Relaxed structures from a DFT study of these cases:
- rutile TiO2 with 1 La for Ti and 1 Ta for Ti in 16 formula units; lowest arrangement found, stress-free
- anatase TiO2 with 1 La for Ti and 1 Ta for Ti in 16 formula units; lowest arrangement found, stress-free
- α-PbO2-type TiO2 with 1 La for Ti and 1 Ta for Ti in 16 formula units; lowest arrangement found, stress-free

They can include metastable forms, forms that only their symmetry keeps from distorting, and reference structures, such as a clean host or a free molecule. Many lattices were held, and may come from another functional. Learned potentials proposed many of the starting structures, and made any amorphous part.

A crystal, started in the rutile structure (1 La, 32 O, 1 Ta and 14 Ti atoms), loosely relaxed in PBEsol with the lattice free:
48
Lattice="4.7172 4.7208 6.0462 4.6953 4.6956 -6.0096 -4.6008 4.5791 -6.0267" pbc="T T T"
O 0.923 8.366 -10.473
O 1.643 10.675 -8.999
Ti -2.281 6.788 -7.472
O 0.929 8.379 -7.535
Ti 2.461 11.484 -7.522
Ta 2.341 6.97 -7.42
O -3.113 5.968 -5.981
O 1.439 6.073 -6.001
O -1.244 7.835 -5.966
O 3.297 7.935 -6.01
O 1.598 10.662 -6.028
O 3.459 12.542 -5.989
Ti 4.722 13.862 -5.953
O -0.846 5.54 -4.716
Ti 2.419 11.493 -4.564
O 3.818 5.645 -4.494
Ti -2.232 6.774 -4.518
O 1.054 8.485 -4.463
O 5.704 8.429 -4.41
O 3.868 10.25 -4.409
Ti 2.563 7.192 -4.349
O -1.536 3.125 -3.023
O 3.116 3.409 -2.982
La 0.372 4.439 -3.001
Ti 4.507 4.631 -2.987
O 1.638 6.341 -2.969
O -1.231 7.796 -2.983
Ti 0.004 9.162 -2.989
Ti 4.914 9.329 -2.982
O 6.178 10.762 -2.966
O 3.409 7.987 -2.938
O 5.708 8.425 -1.54
O 1.038 8.479 -1.475
O 3.87 10.265 -1.541
O 3.811 5.633 -1.449
Ti 2.431 7.072 -1.418
O -0.813 5.569 -1.263
O 1.096 3.659 -1.022
Ti 4.771 9.361 -0.065
O 1.506 6.149 0.03
Ti 4.569 4.628 0.055
Ti 0.15 4.741 0.118
O 3.298 7.945 0.061
O 5.778 8.334 1.081
O 3.786 5.592 1.548
Ti 2.412 7.053 1.532
O 6.082 6.355 3.055
O 3.801 5.6 4.551

A crystal, started in the rutile structure (1 La, 32 O, 1 Ta and 14 Ti atoms), loosely relaxed in PBEsol with the lattice free:
48
Lattice="4.6126 4.6115 6.0204 4.6204 4.621 -6.0338 -4.6614 4.6699 -6.0278" pbc="T T T"
O 0.918 8.398 -10.592
O -1.391 7.859 -9.069
O 1.475 10.647 -9.037
Ti 0.085 9.204 -8.942
O 0.949 8.297 -7.567
Ti 2.264 6.875 -7.51
Ti -2.307 6.979 -7.414
Ti 2.308 11.596 -7.421
O 1.376 5.995 -6.131
O 3.221 7.841 -6.112
O 1.472 10.649 -6.067
O -1.394 7.858 -6.042
Ti 4.564 9.197 -5.994
O 3.191 12.507 -6.049
Ti 4.634 4.651 -5.916
Ti 0.03 9.255 -5.918
O 0.884 3.644 -4.562
O -0.976 5.503 -4.563
O 3.752 5.539 -4.553
Ti 2.277 6.895 -4.642
O 5.502 8.259 -4.51
O 0.918 8.373 -4.55
O 3.64 10.119 -4.511
Ti -2.308 6.943 -4.405
Ti 2.271 11.597 -4.413
O 1.267 5.888 -3.492
O 3.201 7.82 -3.234
O -1.389 3.23 -2.972
Ti -0.055 4.555 -2.982
O -1.429 7.887 -3.041
Ta 4.56 9.175 -2.987
O 5.994 10.613 -2.977
O 1.006 3.872 -1.51
O 3.953 5.405 -1.516
O -0.745 5.623 -1.508
La 2.038 6.653 -1.525
O 5.479 8.249 -1.515
O 0.788 8.568 -1.517
O 3.632 10.095 -1.513
O 1.41 1.47 -0.034
Ti 4.523 9.15 0.111
O 3.213 7.831 0.182
O 1.283 5.901 0.45
O 3.77 5.529 1.463
Ti 2.318 6.933 1.578
O 6.022 6.083 3.018
Ti 4.588 4.685 3.109
O 3.672 5.556 4.486

A crystal, started in the rutile structure (1 La, 32 O, 1 Ta and 14 Ti atoms), loosely relaxed in PBEsol with the lattice free:
48
Lattice="4.6609 4.6611 6.02 4.67 4.6641 -6.0294 -4.6155 4.6186 -6.0224" pbc="T T T"
O 0.967 8.368 -10.333
O -1.334 7.817 -9.03
O 1.497 10.652 -8.998
Ti 0.062 9.288 -8.93
Ti -2.223 6.94 -7.633
Ti 2.296 7.027 -7.614
Ti 2.38 11.542 -7.645
O 0.964 8.36 -7.452
La 4.415 4.949 -6.011
O 1.617 5.96 -6.02
O -2.954 6.137 -6.018
O 3.378 7.71 -6.02
O -1.298 7.911 -6.016
O 1.439 10.644 -6.007
O 3.207 12.309 -6.018
Ti -2.132 7.03 -4.633
Ti 2.317 7.017 -4.584
O 0.977 8.353 -4.559
Ti 2.381 11.532 -4.6
O 0.931 3.693 -4.494
O -0.782 5.559 -4.529
O 5.649 8.399 -4.5
O 3.78 10.113 -4.534
O 3.632 5.69 -4.039
Ti 0.027 4.606 -3.132
Ti 4.73 9.295 -3.134
O -1.434 3.277 -3.029
O 1.377 6.061 -2.97
O -1.344 7.809 -2.975
O 3.27 7.95 -2.971
O 1.513 10.668 -2.975
O 6.056 10.76 -3.042
O 0.943 8.384 -1.691
O 0.967 3.728 -1.494
O -0.888 5.45 -1.463
Ta 2.298 7.027 -1.546
O 5.604 8.362 -1.497
O 3.884 10.216 -1.474
O 3.743 5.584 -1.415
Ti 0.058 4.607 -0.11
Ti 4.722 9.269 -0.114
Ti 4.655 4.739 0.029
O 1.39 6.111 0.015
O 3.216 7.941 0.014
O 3.746 5.584 1.448
Ti 2.259 7.071 1.529
Ti 4.644 4.699 2.911
O 3.633 5.681 4.067

A crystal, started in the rutile structure (1 La, 32 O, 1 Ta and 14 Ti atoms), loosely relaxed in PBEsol with the lattice free:
48
Lattice="4.6108 4.612 6.0234 4.6184 4.6096 -6.0275 -4.6738 4.6726 -6.0215" pbc="T T T"
O 0.877 8.493 -10.538
O 1.429 10.752 -9.006
Ti 2.352 11.612 -7.601
Ti 2.221 6.9 -7.506
Ti -2.229 6.957 -7.487
O 0.919 8.378 -7.524
O 1.349 6.081 -6.069
O 3.192 7.92 -6.065
Ti 0.086 9.229 -6.146
O 1.422 10.726 -6.058
Ti 4.616 9.174 -5.953
Ti 2.24 7.017 -4.602
O 0.854 3.734 -4.523
O -1.022 5.607 -4.533
O 3.732 5.617 -4.478
Ti -2.265 6.971 -4.532
O 5.469 8.347 -4.476
O 0.864 8.498 -4.487
O 3.604 10.195 -4.468
Ta 2.287 11.623 -4.524
O 1.224 6.012 -3.449
O 3.187 7.926 -3.205
Ti 4.649 4.724 -3.125
O 3.249 3.27 -3.001
Ti -0.078 4.635 -2.987
Ti 4.561 9.146 -3
O -1.427 3.325 -2.922
O 5.957 10.694 -2.922
O 0.968 4.006 -1.487
O 3.934 5.473 -1.509
O -0.823 5.733 -1.506
La 2.042 6.74 -1.48
O 5.419 8.345 -1.484
O 0.749 8.643 -1.49
O 3.61 10.175 -1.485
Ti 0.004 0.148 -0.091
O 1.394 1.569 -0.017
O 3.255 3.255 0.006
O 7.823 7.928 0.012
Ti 4.529 9.165 0.013
O 3.186 7.938 0.237
O 1.222 6.017 0.479
O 3.707 5.637 1.547
Ti 2.226 7.024 1.645
Ti 4.549 4.77 2.906
O 3.2 3.3 3.009
O 5.997 6.164 3.065
O 3.66 5.635 4.526

A crystal, started in the rutile structure (1 La, 32 O, 1 Ta and 14 Ti atoms), relaxed in PBEsol with the lattice free:
48
Lattice="4.7151 4.7326 6.0485 4.6904 4.7018 -6.0057 -4.597 4.5835 -6.0247" pbc="T T T"
O 0.934 8.348 -10.525
O 1.602 10.644 -9.044
O 0.935 8.351 -7.573
Ti -2.098 6.94 -7.468
Ti 2.632 11.627 -7.501
Ta 2.315 6.907 -7.448
O 1.575 10.627 -6.078
Ti -4.44 4.645 -6.038
O -3.123 5.913 -6.039
O 1.429 6.011 -6.037
O -1.256 7.782 -6.018
O 3.278 7.894 -6.05
O 3.435 12.503 -6.04
O -0.871 5.489 -4.764
O 3.842 5.635 -4.525
Ti -2.057 6.914 -4.511
O 5.705 8.404 -4.451
O 1.066 8.459 -4.504
O 3.86 10.224 -4.453
Ti 2.602 11.664 -4.546
Ti 2.563 7.156 -4.38
O -1.537 3.07 -3.067
O 3.038 3.329 -3.036
La 0.362 4.415 -3.045
Ti 4.804 4.868 -3.031
O 1.633 6.303 -3.012
O -1.239 7.723 -3.03
O 3.407 7.957 -2.982
Ti 4.889 9.286 -3.012
Ti 0.266 9.413 -3.034
O 6.169 10.734 -3.01
O 5.708 8.405 -1.581
O 3.872 10.238 -1.582
O 3.828 5.616 -1.511
O 1.048 8.45 -1.527
Ti 2.4 7.006 -1.439
O -0.828 5.516 -1.304
O 1.051 3.585 -1.074
Ti 4.729 9.292 -0.102
Ti 4.805 4.828 0.006
O 1.495 6.092 -0.02
O 3.279 7.905 0.007
Ti 0.121 4.672 0.08
O 5.735 8.261 1.049
O 3.809 5.581 1.488
Ti 2.403 7.008 1.514
O 6.055 6.241 3.006
O 3.815 5.583 4.519

A crystal, started in the rutile structure (1 La, 32 O, 1 Ta and 14 Ti atoms), relaxed in r2SCAN+rVV10 with the lattice free:
48
Lattice="4.6881 4.7047 6.0579 4.6757 4.6868 -6.0344 -4.5912 4.5896 -6.0441" pbc="T T T"
O 0.922 8.336 -10.569
O 1.584 10.622 -9.079
O 0.919 8.337 -7.6
Ti 2.607 11.592 -7.556
Ti -2.095 6.925 -7.509
Ta 2.298 6.898 -7.495
Ti -4.45 4.648 -6.058
O -3.121 5.913 -6.051
O 3.264 7.881 -6.08
O 1.557 10.605 -6.102
O 3.422 12.477 -6.077
O 1.431 6.022 -6.044
O -1.252 7.779 -6.041
O -0.869 5.491 -4.777
Ti 2.589 11.629 -4.593
O 3.819 5.615 -4.547
Ti -2.06 6.902 -4.544
O 1.049 8.449 -4.526
O 5.678 8.376 -4.479
O 3.838 10.195 -4.481
Ti 2.516 7.12 -4.425
O -1.554 3.074 -3.074
O 3.053 3.318 -3.051
La 0.36 4.384 -3.057
Ti 4.772 4.835 -3.05
Ti 0.236 9.386 -3.053
O 1.605 6.293 -3.029
O -1.245 7.725 -3.044
O 3.38 7.929 -3.012
Ti 4.854 9.236 -3.038
O 6.129 10.694 -3.032
O 5.68 8.379 -1.594
O 3.847 10.208 -1.593
O 3.806 5.601 -1.525
Ti 2.385 7.002 -1.465
O 1.034 8.438 -1.541
O -0.839 5.51 -1.317
O 1.057 3.576 -1.074
Ti 4.708 9.261 -0.109
Ti 4.766 4.806 -0.004
O 1.477 6.079 -0.031
O 3.26 7.885 0.002
Ti 0.103 4.645 0.072
O 5.721 8.237 1.034
O 3.782 5.563 1.486
Ti 2.362 6.978 1.499
O 6.023 6.221 3.012
O 3.785 5.562 4.528

A crystal, started in the rutile structure (1 La, 32 O, 1 Ta and 14 Ti atoms), relaxed in LDA with the lattice free:
48
Lattice="4.6325 4.6503 5.9886 4.6247 4.637 -5.9723 -4.5575 4.5617 -5.9784" pbc="T T T"
O 0.895 8.267 -10.448
O 1.548 10.536 -8.98
O 0.881 8.265 -7.525
Ti 2.559 11.473 -7.484
Ta 2.258 6.836 -7.434
Ti -2.098 6.862 -7.434
Ti -4.429 4.601 -5.991
O -3.092 5.867 -5.984
O -1.244 7.721 -5.971
O 3.22 7.821 -6.021
O 1.53 10.509 -6.045
O 3.38 12.364 -6.015
O 1.412 5.984 -5.947
Ti 4.711 9.241 -5.894
O -0.859 5.44 -4.709
O 3.767 5.562 -4.509
Ti -2.056 6.838 -4.494
O 1.022 8.381 -4.48
Ti 2.536 11.514 -4.546
Ti 2.462 7.04 -4.405
O 5.617 8.281 -4.436
O 3.78 10.091 -4.429
O -1.546 3.073 -3.039
O 3.025 3.301 -3.02
La 0.371 4.32 -3.021
Ti 4.696 4.774 -3.021
O 1.551 6.24 -3.005
O -1.24 7.684 -3.013
O 3.332 7.843 -2.979
Ti 4.787 9.127 -3.008
Ti 0.192 9.288 -3.022
O 6.051 10.587 -3.019
O 5.627 8.294 -1.575
O 3.802 10.113 -1.582
O 3.747 5.547 -1.509
Ti 2.351 6.94 -1.469
O 1.006 8.367 -1.533
O -0.83 5.459 -1.317
O 1.052 3.537 -1.048
Ti 4.648 9.179 -0.113
Ti 4.697 4.739 -0.007
O 1.444 6.03 -0.031
O 3.212 7.822 -0.003
O 5.66 8.144 1.007
O 3.733 5.516 1.467
Ti 2.326 6.915 1.463
O 5.956 6.166 2.982
O 3.733 5.504 4.478

A crystal, started in the columbite structure (LaTaTi14O32), loosely relaxed in PBEsol with the lattice free:
{"group": "C2", "cell": {"a": 9.263, "b": 11.094, "c": 9.892, "beta": 90.98}, "sites": [["La", "2b", 0, 0.6125, 0.5], ["O", "4c", 0.1108, 0.4428, 0.9242], ["O", "4c", 0.1108, 0.0604, 0.1641], ["O", "4c", 0.111, 0.0581, 0.6686], ["O", "4c", 0.1124, 0.9427, 0.9113], ["O", "4c", 0.1143, 0.9445, 0.4166], ["O", "4c", 0.116, 0.5659, 0.1635], ["O", "4c", 0.1179, 0.3138, 0.6652], ["O", "4c", 0.1214, 0.4368, 0.4049], ["O", "4c", 0.1255, 0.8027, 0.655], ["O", "4c", 0.1273, 0.5512, 0.6935], ["O", "4c", 0.131, 0.1965, 0.9217], ["O", "4c", 0.135, 0.6941, 0.9167], ["O", "4c", 0.1404, 0.1902, 0.415], ["O", "4c", 0.1407, 0.8153, 0.1599], ["O", "4c", 0.1411, 0.3127, 0.1645], ["O", "4c", 0.1679, 0.7117, 0.3911], ["Ta", "2b", 0, 0.0897, 0.5], ["Ti", "2a", 0, 0.0893, 0], ["Ti", "2a", 0, 0.5931, 0], ["Ti", "4c", 0.0011, 0.4137, 0.2449], ["Ti", "4c", 0.0018, 0.9064, 0.2475], ["Ti", "4c", 0.2424, 0.1654, 0.7622], ["Ti", "4c", 0.2438, 0.3415, 0.5043], ["Ti", "4c", 0.2465, 0.3439, 0.0037], ["Ti", "4c", 0.2499, 0.6632, 0.7588]]}

A crystal, started in the columbite structure (LaTaTi14O32), loosely relaxed in PBEsol with the lattice free:
{"group": "C2", "cell": {"a": 9.256, "b": 11.095, "c": 9.897, "beta": 91.05}, "sites": [["La", "2a", 0, 0.1153, 0], ["O", "4c", 0.1089, 0.5612, 0.1671], ["O", "4c", 0.11, 0.5639, 0.6646], ["O", "4c", 0.1104, 0.9468, 0.4242], ["O", "4c", 0.1132, 0.4463, 0.4108], ["O", "4c", 0.115, 0.4471, 0.9161], ["O", "4c", 0.119, 0.0691, 0.6645], ["O", "4c", 0.1194, 0.8144, 0.1687], ["O", "4c", 0.12, 0.9391, 0.9064], ["O", "4c", 0.1273, 0.0543, 0.1943], ["O", "4c", 0.1275, 0.3056, 0.1528], ["O", "4c", 0.1315, 0.6994, 0.4221], ["O", "4c", 0.137, 0.1995, 0.4141], ["O", "4c", 0.1385, 0.6905, 0.9172], ["O", "4c", 0.1386, 0.3203, 0.6577], ["O", "4c", 0.1403, 0.8157, 0.6652], ["O", "4c", 0.1657, 0.2156, 0.8896], ["Ta", "2b", 0, 0.097, 0.5], ["Ti", "2a", 0, 0.5914, 0], ["Ti", "2b", 0, 0.592, 0.5], ["Ti", "4c", 0.0028, 0.9158, 0.7487], ["Ti", "4c", 0.0043, 0.4111, 0.7512], ["Ti", "4c", 0.2318, 0.6685, 0.2567], ["Ti", "4c", 0.2425, 0.6663, 0.7511], ["Ti", "4c", 0.2472, 0.8435, 0.0041], ["Ti", "4c", 0.2492, 0.847, 0.5044]]}

A crystal, started in the columbite structure (1 La, 32 O, 1 Ta and 14 Ti atoms), loosely relaxed in PBEsol with the lattice free:
48
Lattice="4.6259 5.5443 0.0431 4.6351 -5.5519 0.0318 -0.0808 -0.0102 -9.8909" pbc="T T T"
O 2.975 -3.323 -9.676
O 8.078 -0.804 -9.52
O 3.497 -0.719 -9.442
O 3.272 1.993 -9.434
Ti 2.134 -1.838 -8.776
La 4.62 -4.384 -8.667
Ti 4.511 0.874 -8.634
Ti 6.972 -1.848 -8.493
O 5.655 -0.715 -7.755
O 5.821 2.012 -7.768
O 1.071 -0.795 -7.703
O 6.131 -3.292 -7.503
O 3.4 -2.284 -7.085
O 3.574 0.553 -6.957
O 3.479 3.404 -6.936
O 8.068 0.476 -6.708
Ti 4.615 -1.103 -6.165
Ti 2.396 1.719 -6.055
Ta 6.859 1.78 -6.093
Ti 4.612 4.531 -6.067
O 5.617 0.58 -5.269
O 1.042 0.653 -5.303
O 5.906 3.395 -5.261
O 5.881 -2.112 -5.233
O 3.36 -3.464 -4.501
O 3.552 -0.71 -4.542
O 8.195 -0.711 -4.396
O 3.386 2.095 -4.441
Ti 4.651 -4.591 -3.653
Ti 2.323 -1.794 -3.641
Ti 6.923 -1.812 -3.641
Ti 4.573 0.906 -3.619
O 1.011 -0.698 -2.949
O 5.834 2.09 -2.875
O 5.874 -3.472 -2.823
O 5.663 -0.714 -2.767
O 3.338 -2.117 -2.07
O 3.312 3.39 -2.05
O 3.591 0.596 -2.047
O 8.184 0.644 -2.001
Ti 6.822 1.709 -1.263
Ti 4.565 4.523 -1.268
Ti 4.653 -1.106 -1.153
Ti 2.342 1.751 -1.246
O 1.217 0.477 -0.672
O 5.633 0.546 -0.368
O 5.729 3.4 -0.392
O 5.812 -2.29 -0.224

A crystal, started in the columbite structure (1 La, 32 O, 1 Ta and 14 Ti atoms), loosely relaxed in PBEsol with the lattice free:
48
Lattice="4.6382 5.5567 -0.0309 4.6157 -5.538 -0.0404 0.077 -0.0086 -9.9029" pbc="T T T"
O 8.192 -0.518 -9.685
O 3.485 -0.652 -9.511
O 3.403 2.187 -9.496
O 3.554 -3.293 -9.264
Ti 6.941 -1.675 -8.816
Ti 4.766 -4.523 -8.724
Ti 2.406 -1.808 -8.633
Ti 4.598 1.029 -8.574
O 5.959 -3.396 -7.861
O 5.712 -0.684 -7.805
O 1.085 -0.634 -7.841
O 5.927 2.109 -7.826
O 8.266 0.676 -7.08
O 3.404 3.44 -7.108
O 3.401 -2.085 -6.965
O 3.582 0.656 -6.981
Ti 4.675 -0.991 -6.195
Ti 2.363 1.848 -6.206
Ti 7.003 1.784 -6.222
Ta 4.664 4.583 -6.241
O 5.989 3.456 -5.47
O 1.137 0.643 -5.41
O 5.744 0.678 -5.4
O 5.941 -2.088 -5.342
O 3.438 -3.453 -4.591
O 8.248 -0.664 -4.643
O 3.662 -0.642 -4.58
O 3.395 2.151 -4.611
Ti 4.784 -4.495 -3.8
Ti 2.404 -1.771 -3.763
Ti 4.645 1.026 -3.805
Ti 6.946 -1.714 -3.693
O 5.798 2.268 -3.203
O 5.977 -3.337 -2.935
O 1.241 -0.65 -2.919
O 5.795 -0.515 -2.796
O 8.534 0.525 -2.36
O 3.454 -2.02 -2.191
O 3.636 0.744 -2.08
O 3.418 3.459 -2.082
La 6.927 1.583 -1.292
Ti 4.731 4.596 -1.332
Ti 4.538 -0.919 -1.2
Ti 2.377 1.834 -1.234
O 5.866 -2.084 -0.463
O 1.064 0.742 -0.417
O 5.843 3.543 -0.332
O 5.408 0.478 -0.157

A crystal, started in the columbite structure (1 La, 32 O, 1 Ta and 14 Ti atoms), loosely relaxed in PBEsol with the lattice free:
48
Lattice="4.6393 5.5616 0.0416 4.6166 -5.5428 0.047 -0.0957 0.0049 -9.8882" pbc="T T T"
O 3.256 -3.478 -9.494
O 3.456 -0.697 -9.451
O 3.238 2.132 -9.464
O 8.149 -0.617 -9.434
Ti 2.07 -1.76 -8.714
Ti 4.548 1.014 -8.679
Ti 4.513 -4.508 -8.552
Ti 6.938 -1.755 -8.614
O 5.752 -0.506 -8.069
O 0.921 -0.6 -7.814
O 5.655 2.132 -7.787
O 5.713 -3.305 -7.632
O 2.984 -2.303 -7.222
O 3.453 0.759 -7.085
O 3.277 3.517 -6.969
O 8.118 0.68 -6.92
La 4.591 -1.212 -6.203
Ti 6.841 1.839 -6.173
Ti 2.289 1.808 -6.147
Ti 4.569 4.587 -6.103
O 1.018 0.652 -5.343
O 5.856 3.499 -5.272
O 5.708 0.723 -5.191
O 6.096 -2.309 -5.026
O 3.395 -3.325 -4.625
O 3.472 2.126 -4.5
O 8.195 -0.601 -4.435
O 3.429 -0.542 -4.264
Ti 4.627 -4.482 -3.692
Ti 2.256 -1.79 -3.645
Ti 7.012 -1.773 -3.554
Ta 4.622 0.972 -3.561
O 1.02 -0.64 -2.855
O 5.667 -0.679 -2.792
O 5.936 2.146 -2.791
O 5.889 -3.476 -2.748
O 3.368 -2.115 -2.029
O 8.207 0.68 -2.034
O 3.423 3.41 -2.003
O 3.561 0.663 -1.924
Ti 4.625 4.599 -1.218
Ti 4.59 -1.04 -1.124
Ti 2.252 1.8 -1.142
Ti 6.979 1.777 -1.14
O 5.663 0.68 -0.446
O 5.857 3.42 -0.406
O 5.888 -2.13 -0.348
O 1.05 0.657 -0.329

A crystal, started in the columbite structure (1 La, 32 O, 1 Ta and 14 Ti atoms), relaxed in PBEsol with the lattice free:
48
Lattice="4.6368 5.5362 0.0409 4.5895 -5.4972 0.0911 -0.142 0.0446 -9.9011" pbc="T T T"
O 3.136 2.122 -9.701
O 3.165 -3.349 -9.437
O 7.981 -0.623 -9.385
O 3.446 -0.509 -9.406
Ti 6.633 -1.747 -8.702
Ti 4.447 -4.477 -8.612
Ti 2.237 -1.717 -8.629
Ta 4.343 1.244 -8.476
O 1.045 -0.493 -8.052
O 5.532 -0.536 -7.776
O 5.579 -3.339 -7.729
O 5.75 2.276 -7.604
O 3.241 2.901 -7.513
O 3.267 -2.034 -6.951
O 8.018 0.769 -6.998
O 3.435 0.565 -6.889
Ti 2.089 1.806 -6.164
La 4.437 4.282 -6.18
Ti 4.529 -0.966 -6.112
Ti 6.954 1.857 -5.971
O 5.957 -2.005 -5.361
O 1.027 0.697 -5.25
O 5.638 0.697 -5.274
O 6.087 3.328 -5.043
O 3.389 2.218 -4.639
O 3.596 -0.619 -4.471
O 3.441 -3.387 -4.448
O 7.996 -0.484 -4.154
Ti 4.626 1.077 -3.686
Ti 2.354 -1.735 -3.576
Ti 4.523 -4.561 -3.534
Ti 6.862 -1.749 -3.537
O 5.817 -3.362 -2.817
O 1.025 -0.658 -2.814
O 5.606 -0.591 -2.763
O 5.871 2.109 -2.741
O 3.524 0.659 -2.1
O 3.336 3.426 -2.072
O 3.35 -2.082 -1.931
O 8.152 0.706 -1.86
Ti 2.206 1.743 -1.327
Ti 4.55 -0.879 -1.193
Ti 4.591 4.521 -1.161
Ti 6.881 1.823 -1.091
O 0.985 0.655 -0.472
O 5.786 -2.076 -0.371
O 5.859 3.443 -0.289
O 5.608 0.753 -0.227

A crystal, started in the columbite structure (1 La, 32 O, 1 Ta and 14 Ti atoms), loosely relaxed in r2SCAN+rVV10 with the lattice free:
48
Lattice="4.6318 5.5391 0.0409 4.5898 -5.5044 0.0864 -0.1367 0.0404 -9.9175" pbc="T T T"
O 3.145 2.119 -9.719
O 3.174 -3.353 -9.458
O 7.982 -0.63 -9.406
O 3.448 -0.516 -9.428
Ti 6.633 -1.756 -8.718
Ti 4.446 -4.491 -8.636
Ti 2.239 -1.719 -8.645
Ta 4.347 1.237 -8.499
O 1.057 -0.495 -8.061
O 5.577 -3.35 -7.751
O 5.539 -0.543 -7.788
O 5.747 2.271 -7.624
O 3.234 2.903 -7.526
O 3.271 -2.041 -6.963
O 8.012 0.766 -7.017
O 3.436 0.563 -6.912
Ti 2.085 1.801 -6.178
La 4.431 4.278 -6.185
Ti 4.531 -0.964 -6.124
Ti 6.959 1.856 -5.987
O 5.954 -2.015 -5.374
O 1.035 0.695 -5.255
O 5.64 0.694 -5.285
O 6.084 3.32 -5.046
O 3.392 2.219 -4.645
O 3.453 -3.387 -4.462
O 3.594 -0.617 -4.482
O 7.984 -0.481 -4.163
Ti 4.624 1.075 -3.697
Ti 2.355 -1.737 -3.584
Ti 4.523 -4.566 -3.543
Ti 6.857 -1.751 -3.544
O 5.815 -3.367 -2.822
O 1.027 -0.658 -2.819
O 5.607 -0.594 -2.766
O 5.868 2.109 -2.745
O 3.52 0.653 -2.107
O 3.336 3.422 -2.076
O 3.353 -2.089 -1.94
O 8.146 0.7 -1.867
Ti 2.21 1.74 -1.33
Ti 4.551 -0.887 -1.195
Ti 4.588 4.521 -1.163
Ti 6.879 1.819 -1.097
O 0.991 0.65 -0.472
O 5.78 -2.086 -0.373
O 5.85 3.436 -0.289
O 5.611 0.743 -0.229

A crystal, started in the columbite structure (1 La, 32 O, 1 Ta and 14 Ti atoms), loosely relaxed in LDA with the lattice free:
48
Lattice="4.5968 5.472 0.0441 4.5592 -5.4412 0.0937 -0.1482 0.044 -9.8308" pbc="T T T"
O 3.1 2.102 -9.64
O 3.137 -3.314 -9.365
O 7.915 -0.618 -9.304
O 3.414 -0.504 -9.331
Ti 4.408 -4.443 -8.55
Ti 2.215 -1.712 -8.557
Ti 6.572 -1.742 -8.637
Ta 4.303 1.227 -8.414
O 1.033 -0.478 -7.989
O 5.531 -3.293 -7.666
O 5.481 -0.525 -7.72
O 5.707 2.251 -7.536
O 3.216 2.851 -7.47
O 3.238 -2.019 -6.895
O 7.95 0.748 -6.944
O 3.4 0.547 -6.83
Ti 4.503 -0.956 -6.06
Ti 2.064 1.774 -6.134
La 4.39 4.224 -6.131
Ti 6.905 1.84 -5.921
O 5.921 -1.986 -5.322
O 1.011 0.679 -5.207
O 5.588 0.678 -5.24
O 6.027 3.285 -4.993
O 3.355 2.191 -4.612
O 3.42 -3.337 -4.412
O 3.569 -0.608 -4.433
O 7.93 -0.476 -4.119
Ti 4.585 1.062 -3.664
Ti 4.488 -4.524 -3.507
Ti 2.34 -1.723 -3.542
Ti 6.8 -1.745 -3.513
O 5.77 -3.323 -2.798
O 1.016 -0.647 -2.787
O 5.56 -0.583 -2.745
O 5.829 2.087 -2.716
O 3.495 0.647 -2.086
O 3.304 3.381 -2.061
O 3.322 -2.065 -1.906
O 8.089 0.682 -1.834
Ti 2.184 1.729 -1.321
Ti 4.52 -0.856 -1.177
Ti 6.833 1.806 -1.083
Ti 4.551 4.467 -1.149
O 0.974 0.642 -0.469
O 5.743 -2.061 -0.37
O 5.807 3.395 -0.269
O 5.56 0.736 -0.23
